Relaxed structures: Cmcm ScSi(001) on P21/c HfO2(111)

5 cells of ScSi(001) on 2 of HfO2(111), with [3-10] along [10-1]; the film is strained by +1.9% and −3.0% in the plane and +0.4% along its normal. The learned potential PET-MAD placed the film on the substrate, for up to three pairs of terminations. DFT then relaxed up to 6 Å on each side of the interface, with the rest of the substrate held and the rest of the film rigid, and the same atoms of each slab alone.

The interface (56 Hf, 112 O, 35 Sc and 35 Si atoms), relaxed in r2SCAN+rVV10:
238
Lattice="4.1785 6.7073 0 -10.3369 6.7073 0 0 0 46.08" pbc="T T F"
O -1.208 1.411 7.037
O -4.287 8.119 7.037
O -9.269 6.27 7.348
O -2.011 6.27 7.348
O -7.187 8.807 7.296
O 0.071 8.807 7.296
O -5.791 5.434 7.552
O 1.466 5.434 7.552
Hf -3.947 6.417 7.977
Hf 3.311 6.417 7.977
Hf -7.518 6.838 8.046
Hf -0.26 6.838 8.046
Hf -2.227 2.633 8.227
Hf -5.306 9.34 8.227
Hf 1.735 3.395 8.308
Hf -1.344 10.102 8.308
O -3.614 4.27 8.633
O -6.693 10.977 8.633
O -0.323 3.401 8.682
O -3.402 10.108 8.682
O -5.611 7.574 9.16
O 1.647 7.574 9.16
O -8.548 8.248 9.287
O -1.29 8.248 9.287
O -7.802 5.865 9.816
O -0.544 5.865 9.816
O -3.444 6.518 10.013
O 3.813 6.518 10.013
O -5.599 4.09 10.237
O 1.659 4.09 10.237
O -2.209 3.1 10.433
O -5.288 9.808 10.433
Hf -0.353 4.079 10.752
Hf -3.432 10.786 10.752
Hf -3.705 4.56 10.873
Hf -6.784 11.267 10.873
Hf -8.84 7.256 11.029
Hf -1.582 7.256 11.029
Hf -4.972 7.726 11.147
Hf 2.285 7.726 11.147
O -0.002 1.998 11.471
O -3.081 8.706 11.471
O -6.954 7.676 11.664
O 0.303 7.676 11.664
O -1.891 5.281 11.874
O -4.97 11.988 11.874
O -4.714 5.975 12.13
O 2.544 5.975 12.13
O -4.198 3.529 12.584
O -7.277 10.236 12.584
O 0.246 4.245 12.843
O -2.833 10.952 12.843
O -1.958 1.898 13.073
O -5.037 8.605 13.073
O -8.906 7.53 13.252
O -1.648 7.53 13.252
Hf -7.008 8.498 13.614
Hf 0.25 8.498 13.614
Hf -0.057 2.284 13.699
Hf -3.136 8.991 13.699
Hf -5.163 4.954 13.847
Hf 2.095 4.954 13.847
Hf -1.292 5.447 13.931
Hf -4.371 12.154 13.931
O -6.651 6.415 14.293
O 0.607 6.415 14.293
O -3.262 5.34 14.473
O -6.341 12.047 14.473
O 1.792 2.992 14.703
O -1.288 9.7 14.703
O -1.022 3.709 14.961
O -4.101 10.416 14.961
O -0.514 1.234 15.395
O -3.594 7.941 15.395
O -6.407 8.658 15.654
O 0.851 8.658 15.654
O -8.611 6.31 15.883
O -1.353 6.31 15.883
O -5.223 5.235 16.063
O 2.035 5.235 16.063
Hf -3.324 6.203 16.425
Hf -6.403 12.91 16.425
Hf -6.71 6.696 16.509
Hf 0.547 6.696 16.509
Hf -1.479 2.659 16.658
Hf -4.559 9.367 16.658
Hf -7.945 9.86 16.742
Hf -0.687 9.86 16.742
O -2.967 4.12 17.104
O -6.046 10.828 17.104
O 0.421 3.045 17.284
O -2.658 9.753 17.284
O -4.862 7.405 17.513
O 2.396 7.405 17.513
O -7.675 8.122 17.772
O -0.418 8.122 17.772
O -7.168 5.646 18.206
O 0.09 5.646 18.206
O -2.724 6.363 18.465
O -5.803 13.07 18.465
O -4.928 4.016 18.694
O 2.33 4.015 18.694
O -1.539 2.941 18.874
O -4.618 9.648 18.874
Hf 0.359 3.908 19.236
Hf -2.72 10.616 19.236
Hf -3.027 4.401 19.32
Hf -6.106 11.109 19.32
Hf -8.133 7.072 19.468
Hf -0.875 7.072 19.468
Hf -1.182 0.858 19.553
Hf -4.261 7.565 19.553
O 0.716 1.826 19.915
O -2.363 8.533 19.915
O -6.232 7.458 20.095
O 1.026 7.458 20.095
O -1.178 5.11 20.324
O -4.258 11.818 20.324
O -3.992 5.827 20.583
O 3.266 5.827 20.583
O -3.507 3.366 21.017
O -6.527 10.043 21.036
O 0.985 4.048 21.262
O -2.152 10.765 21.285
O -1.239 1.735 21.493
O -4.325 8.375 21.564
O -8.207 7.345 21.716
O -0.915 7.391 21.709
Hf 0.958 8.362 22.046
Hf -6.284 8.265 22.095
Hf 0.637 2.075 22.152
Hf -2.426 8.851 22.168
Hf -4.445 4.822 22.278
Hf 2.838 4.781 22.273
Hf -0.522 5.275 22.322
Hf -7.918 5.244 22.396
O -6.042 6.183 22.709
O 1.384 6.239 22.717
O -2.509 5.27 22.768
O -5.681 11.878 23.019
O -7.767 9.515 23.149
O -0.582 9.625 23.205
O -0.237 3.54 23.372
O -3.454 10.255 23.44
O 0.175 1.032 23.884
O -2.816 7.901 23.908
O -2.597 1.804 23.999
O -0.558 6.096 24.28
O -4.403 5.303 24.429
O -5.84 8.225 24.358
O -7.973 6.1 24.517
O 2.714 5.05 24.678
Hf -2.481 6.031 24.767
Hf 1.26 6.648 24.911
Hf -6.086 6.286 25.004
Hf -0.735 2.559 25.084
Hf -7.213 9.711 25.135
Hf -5.789 12.767 25.094
Hf -4.092 3.13 25.266
O -2.232 3.99 25.271
Hf -3.52 9.31 25.323
O -5.314 10.55 25.672
O -1.933 10.583 25.665
O 1.178 2.762 25.787
O 2.886 7.447 25.964
O 0.261 8.049 26.104
O -2.953 7.258 26.261
O -6.936 8.684 26.873
Si 0.425 5.121 27.723
Sc 1.407 2.29 27.84
Sc -5.952 4.636 27.81
Si -6.362 7.262 27.783
Sc 1.596 7.729 27.8
Sc -5.488 10.229 27.888
Si -5.766 12.976 27.894
Si -3.367 3.753 27.962
Sc -2.283 6.41 28.028
Si -3.108 9.023 28.113
Si -0.463 1.072 29.606
Sc -1.232 3.724 29.637
Sc 2.493 5.063 29.685
Si -0.058 6.435 29.678
Si -3.903 5.078 29.806
Sc -0.89 9.077 29.831
Sc -8.198 6.425 29.867
Sc -4.625 7.726 29.914
Si -7.091 9.143 29.857
Si -3.447 10.491 29.865
Sc 1.161 2.312 31.619
Si -3.309 3.592 31.623
Si 0.421 4.937 31.592
Sc -2.123 6.307 31.594
Sc 1.637 7.658 31.577
Si -6.189 13.025 31.599
Sc -5.877 4.986 31.677
Si -6.635 7.643 31.69
Si -2.902 8.961 31.666
Sc -5.45 10.381 31.7
Si -0.522 1.092 33.482
Sc -1.279 3.737 33.482
Si -3.821 5.117 33.482
Sc 2.459 5.079 33.482
Sc -8.317 6.42 33.482
Si -0.082 6.458 33.482
Sc -4.578 7.761 33.482
Si -7.12 9.141 33.482
Sc -0.84 9.103 33.482
Si -3.381 10.482 33.482
Sc 1.156 2.338 35.3
Si -3.341 3.634 35.3
Sc -5.882 5.021 35.3
Si 0.398 4.976 35.3
Sc -2.143 6.362 35.3
Si -6.64 7.659 35.3
Sc 1.595 7.704 35.3
Si -2.901 9 35.3
Sc -5.442 10.387 35.3
Si -6.2 13.024 35.3
Si -0.521 1.097 37.14
Si -3.82 5.121 37.14
Si -0.082 6.463 37.14
Si -7.119 9.146 37.14
Si -3.381 10.487 37.14
Sc -1.288 3.751 37.165
Sc 2.45 5.092 37.165
Sc -8.326 6.434 37.165
Sc -4.588 7.775 37.165
Sc -0.849 9.117 37.165
Sc 1.167 2.301 38.933
Sc -5.87 4.984 38.933
Sc -2.132 6.325 38.933
Sc 1.607 7.666 38.933
Sc -5.431 10.349 38.933
Si -3.382 3.798 39.052
Si 0.357 5.14 39.052
Si -6.681 7.823 39.052
Si -2.942 9.164 39.052
Si -6.242 13.188 39.052

The strained slab of Cmcm ScSi(001) alone (35 Sc and 35 Si atoms), relaxed in r2SCAN+rVV10:
70
Lattice="4.1785 6.7073 0 -10.3369 6.7073 0 0 0 25.6" pbc="T T F"
Si -3.374 3.77 7.171
Si 0.365 5.111 7.171
Si -6.673 7.794 7.171
Si -2.934 9.136 7.171
Si -6.233 13.16 7.171
Sc 1.155 2.271 7.298
Sc -5.883 4.954 7.298
Sc -2.144 6.295 7.298
Sc 1.595 7.637 7.298
Sc -5.443 10.32 7.298
Si -0.524 1.052 9.085
Sc -1.291 3.734 9.076
Si -3.823 5.076 9.085
Sc 2.448 5.075 9.076
Sc -8.329 6.417 9.076
Si -0.084 6.417 9.085
Sc -4.59 7.758 9.076
Si -7.122 9.101 9.085
Sc -0.851 9.1 9.076
Si -3.383 10.442 9.085
Sc 1.161 2.291 10.948
Sc -5.876 4.974 10.948
Sc -2.138 6.315 10.948
Sc 1.601 7.657 10.948
Sc -5.437 10.339 10.948
Si -3.338 3.583 10.959
Si 0.401 4.925 10.959
Si -6.637 7.608 10.959
Si -2.898 8.949 10.959
Si -6.197 12.974 10.959
Si -0.529 1.072 12.802
Sc -1.287 3.717 12.802
Si -3.829 5.097 12.802
Sc 2.452 5.059 12.802
Sc -8.325 6.4 12.802
Si -0.09 6.438 12.802
Sc -4.586 7.742 12.802
Si -7.128 9.121 12.802
Sc -0.847 9.083 12.802
Si -3.389 10.463 12.802
Sc 1.148 2.318 14.62
Si -3.349 3.615 14.62
Sc -5.89 5.001 14.62
Si 0.39 4.956 14.62
Sc -2.151 6.343 14.62
Si -6.648 7.639 14.62
Sc 1.588 7.684 14.62
Si -2.909 8.98 14.62
Sc -5.45 10.367 14.62
Si -6.208 13.005 14.62
Si -0.529 1.077 16.46
Sc -1.296 3.731 16.485
Si -3.828 5.101 16.46
Sc 2.442 5.073 16.485
Sc -8.334 6.414 16.485
Si -0.089 6.443 16.46
Sc -4.595 7.755 16.485
Si -7.127 9.126 16.46
Sc -0.856 9.097 16.485
Si -3.388 10.467 16.46
Sc 1.16 2.281 18.254
Sc -5.878 4.964 18.254
Sc -2.139 6.305 18.254
Sc 1.599 7.647 18.254
Sc -5.438 10.33 18.254
Si -3.39 3.778 18.372
Si 0.349 5.12 18.372
Si -6.689 7.803 18.372
Si -2.95 9.144 18.372
Si -6.249 13.169 18.372
